Relaxed surfaces of Bi4O4Se3 (Amm2)

Miller indices refer to the conventional cell with roughly a = 8.4 Å, b = 4.0 Å, c = 13.3 Å. A slab's termination, or an adsorbate's site, needn't be the most stable one. Unless it was free, the lattice is the bulk crystal's, which may come from another functional.

A (100) slab with H added as an adsorbate (Bi16HO16Se12), relaxed in RPBE with the first 28 atoms held:
45
Lattice="7.9673 0 0 0 13.5485 0 0 0 23.0117" pbc="T T F"
O 1.992 1.194 5.985
O 5.975 1.194 5.985
Bi 0 13.333 6.11
Bi 3.984 13.333 6.11
Se 1.992 11.399 6.943
Se 5.975 11.399 6.943
Bi 1.992 2.274 7.838
Bi 5.975 2.274 7.838
Se 0 4.495 7.816
Se 3.984 4.495 7.816
O 0 0.822 8.08
O 3.984 0.822 8.08
O 1.992 8.047 8.375
O 5.975 8.047 8.375
Bi 0 9.249 8.447
Bi 3.984 9.249 8.447
Bi 0 0.04 10.256
Bi 3.984 0.04 10.256
O 1.992 1.153 10.256
O 5.975 1.153 10.256
Se 0 4.076 10.256
Se 3.984 4.076 10.256
Bi 1.992 6.815 10.256
Bi 5.975 6.815 10.256
O 0 7.927 10.256
O 3.984 7.927 10.256
Se 1.992 10.85 10.256
Se 5.975 10.85 10.256
Bi 1.979 2.478 12.044
Bi 5.988 2.477 12.045
O 0 1.292 12.136
O 3.983 1.294 12.129
O 1.976 7.635 12.461
O 5.993 7.634 12.463
Bi 0.001 9.262 12.514
Bi 3.984 9.104 12.617
Se 1.996 11.322 12.787
Se 5.973 11.323 12.783
Se 0.003 4.761 13.634
Se 3.986 4.649 13.908
Bi 2.09 6.598 14.416
Bi 5.878 6.596 14.416
O 3.983 8.037 14.507
O 0.004 8.465 14.646
H 0.024 9.178 15.307
